Relaxed structures from a DFT study of these cases:
- an O vacancy with added H near the interface of amorphous Al2O3 on amorphous InGaZnO4
- an O vacancy near the interface of amorphous Al2O3 on amorphous InGaZnO4

They can include metastable forms and reference structures, such as a clean host or a free molecule. Learned potentials proposed many of the starting structures, and made any amorphous part.

A periodic cell (Al52Ga20In20O158Zn20), relaxed in r2SCAN:
270
Lattice="11 0 0 0 11 0 0 0 25.6374" pbc="T T T"
O 7.608 9.47 0.149
O 0.252 9.932 0.32
In 2.658 4.001 0.439
O 9.362 6.147 0.506
O 5.818 7.234 0.529
Zn 3.44 0.596 0.696
Zn 6.61 10.884 0.841
Ga 5.783 5.35 1.016
In 3.745 7.625 1.004
O 1.512 7.799 1.027
O 5.779 3.194 1.058
O 3.924 5.479 1.204
In 9.369 9.147 1.216
Zn 10.932 3.074 1.417
In 0.272 6.188 1.426
O 9.073 3.707 1.489
O 0.065 1.148 1.597
O 3.01 2.26 1.618
O 3.351 9.84 1.559
Zn 1.48 9.678 1.894
O 1.036 4.43 2.26
O 5.675 0.332 2.413
Ga 5.873 2.18 2.529
O 8.737 10.66 2.511
O 9.639 7.612 2.707
O 6.515 5.577 2.772
Ga 10.331 0.406 3.095
O 4.388 7.777 3.054
Zn 8.447 6.057 3.188
Ga 2.908 2.135 3.443
Zn 8.892 3.092 3.4
O 0.394 9.837 3.495
In 4.264 9.947 3.512
O 7.354 2.063 3.572
O 1.086 6.791 3.58
O 4.687 2.758 3.86
Zn 5.096 4.798 3.955
Ga 1.422 4.929 4.023
O 2.876 0.432 4.066
Ga 10.789 8.074 4.071
Zn 2.937 7.195 4.23
In 7.399 10.993 4.204
O 9.44 4.689 4.258
In 6.046 7.438 4.404
O 10.132 1.617 4.453
O 1.771 3.09 4.473
O 3.287 5.289 4.542
O 6.007 9.5 4.552
O 7.934 6.94 5.087
O 2.948 8.907 5.1
Zn 1.616 10.315 5.054
O 6.255 4.291 5.498
O 8.813 10.133 5.513
Ga 5.671 2.538 5.563
Zn 0.151 3.043 5.639
O 6.641 1.058 5.924
O 0.905 5.036 5.895
O 10.733 8.214 5.856
In 8.378 4.987 6.036
O 5.035 6.908 6.18
In 2.826 4.167 6.419
In 9.775 0.679 6.484
O 4.125 2.42 6.61
In 8.708 8.322 6.675
Zn 0.334 6.606 6.841
O 0.849 10.866 6.751
O 9.69 2.805 6.993
In 3.861 8.407 6.959
Zn 2.692 1.028 7.143
O 1.489 2.636 7.176
O 4.154 10.524 7.324
Zn 5.69 5.518 7.414
O 9.45 6.365 7.435
O 1.781 7.778 7.647
In 6.366 10.937 7.667
O 7.412 4.52 7.845
O 7.045 8.933 7.838
Ga 0.807 9.377 7.887
O 4.044 4.596 8.08
O 8.45 0.527 8.155
O 6.072 1.939 8.649
In 8.081 2.643 8.551
Ga 4.421 2.788 8.575
O 10.115 9.124 8.645
In 0.233 3.134 8.758
Zn 8.523 5.621 9.056
O 4.206 8.452 9.075
O 3.29 1.296 9.164
Ga 3.879 10.353 9.233
O 5.97 6.223 9.305
O 1.954 9.879 9.345
Zn 2.309 7.774 9.622
O 10.882 1.267 9.654
O 9.473 3.925 9.655
In 6.317 8.27 9.701
O 5.651 10.521 9.92
O 1.702 3.863 10.025
In 9.318 10.989 10.039
Zn 1.575 0.591 10.136
Ga 10.025 7.976 10.16
Ga 4.734 5.332 10.311
O 8.361 7.14 10.278
O 4.588 3.462 10.407
O 0.568 7.047 10.401
Zn 6.125 1.4 10.617
O 8.074 1.635 10.62
O 3.236 6.457 10.738
Ga 2.928 2.963 11.169
O 9.865 9.422 11.371
In 1.365 5.412 11.466
In 9.33 3.01 11.642
O 2.175 1.397 11.755
O 3.368 9.34 11.874
O 5.438 5.946 12.025
Zn 7.538 6.257 11.953
Ga 4.247 7.536 11.992
O 5.898 8.516 11.954
O 5.19 1.318 12.296
O 10.852 4.274 12.346
Zn 5.014 10.385 12.335
O 8.02 4.468 12.375
O 2.817 4.224 12.485
O 10.139 1.298 12.759
Ga 0.966 1.231 13.112
Ga 9.827 8.816 13.124
O 8.301 7.693 13.209
Ga 2.254 9.026 13.328
Zn 4.281 4.958 13.371
O 3.247 7.285 13.518
O 0.548 8.043 13.504
Ga 6.704 8.436 13.745
Ga 5.877 2.118 13.767
O 7.718 2.218 13.925
O 1.396 10.638 13.905
O 6.271 10.196 14.022
Al 0.113 4.043 14.059
Al 7.838 4.045 14.068
O 5.812 3.952 14.15
O 0.99 2.555 14.353
O 1.201 5.36 14.424
O 9.484 9.881 14.565
In 9.266 1.021 14.752
O 9.522 3.88 14.853
Al 0.723 6.956 14.927
O 7.492 5.517 15.04
O 5.697 7.559 15.125
O 3.116 9.212 15.075
O 4.055 5.65 15.324
Al 3.743 7.497 15.313
O 5.271 1.412 15.397
Al 5.783 5.353 15.631
Al 1.89 10.351 15.642
Al 6.184 10.897 15.634
O 10.173 7.163 15.718
O 2.986 3.319 15.861
Al 2.363 4.997 15.954
Al 1.32 2.424 16.144
Al 8.572 6.42 16.141
O 2.054 6.959 16.095
Al 9.733 8.93 16.072
O 7.825 0.225 16.215
O 2.176 0.905 16.306
O 8.092 8.19 16.311
O 10.461 1.788 16.381
O 0.415 9.571 16.359
Al 4.489 2.664 16.453
O 0.603 4.113 16.548
Al 9.794 3.483 16.718
O 5.519 9.717 16.738
O 5.674 3.97 16.825
Al 6.38 8.077 16.856
O 8.031 2.734 17.205
O 8.912 5.046 17.245
O 6.686 6.248 17.3
O 4.129 7.639 17.279
Al 7.244 4.253 17.61
O 2.661 10.053 17.68
Al 7.883 1.082 17.756
O 2.572 5.137 17.796
Al 4.187 9.309 17.789
O 4.202 1.787 17.932
Al 2.643 6.862 18.001
O 1.462 2.397 18.145
Al 0.908 9.501 18.07
Al 2.555 0.924 18.171
Al 1.108 4.232 18.422
O 10.104 8.99 18.511
O 6.452 0.454 18.625
O 10.2 3.361 18.622
O 1.321 7.885 18.591
O 6.707 8.386 18.644
O 9.291 0.737 18.766
Al 10.851 1.71 18.82
O 0.798 0.084 18.883
O 0.064 5.644 18.862
Al 7.169 6.686 19.072
Al 10.622 7.325 19.235
O 7.443 4.614 19.34
Al 9.43 4.93 19.266
Al 5.042 1.368 19.442
O 8.889 6.732 19.367
O 4.564 9.305 19.549
Al 9.457 10.211 19.635
Al 6.385 9.87 19.697
O 3.308 0.738 19.913
O 3.269 6.825 19.855
O 1.875 4.102 20.187
O 5.817 6.243 20.177
O 5.923 2.68 20.372
O 7.958 10.132 20.467
O 0.412 1.753 20.599
Al 4.873 7.7 20.564
Al 6.095 4.508 20.684
O 2.062 9.593 20.716
Al 0.955 0.016 20.76
Al 2.98 5.312 20.819
O 5.553 0.214 20.89
O 0.174 7.369 20.93
Al 3.745 10.297 20.965
O 9.725 4.696 21.055
Al 1.971 7.817 21.052
O 10.407 10.223 21.076
O 6.243 8.619 21.311
Al 1.32 2.963 21.422
O 4.357 4.429 21.514
Al 6.513 1.565 21.69
Al 0.179 5.729 21.838
O 3.728 8.288 21.836
O 1.996 6.2 21.969
O 8.188 2.146 22.142
Al 7.538 9.488 22.054
Al 8.717 3.893 22.249
O 7.109 4.71 22.201
O 2.668 2.301 22.429
O 1.042 0.089 22.587
O 0.635 4.028 22.595
Al 4.102 3.248 22.826
O 3.833 10.832 22.782
O 8.958 9.042 22.926
Al 10.523 10.077 22.876
O 7.05 0.043 23.013
O 5.535 2.196 23.062
Al 2.426 0.758 23.309
O 10.312 6.02 23.342
O 5.063 6.435 23.472
Al 4.221 7.929 23.48
Al 6.626 5.755 23.571
Al 8.384 1.216 23.691
Al 9.56 7.532 23.739
O 0.214 8.598 23.661
Al 5.343 10.817 23.7
O 9.241 3.772 23.966
O 7.708 7.106 23.962
O 9.9 0.416 24.106
O 5.516 9.088 24.066
Al 0.003 4.289 24.215
O 4.064 3.409 24.588
O 2.962 8.264 24.649
O 2.034 0.609 24.984
O 7.484 1.978 25.03
Al 5.644 2.522 24.989
O 6.723 4.704 25.042
Al 6.724 8.16 25.009
Al 1.256 8.594 25.048
O 5.169 0.712 25.239
O 0.331 2.689 25.157
O 1.103 5.187 25.313
Al 0.277 0.852 25.414
Ga 8.234 3.679 25.533
O 9.788 7.483 25.57
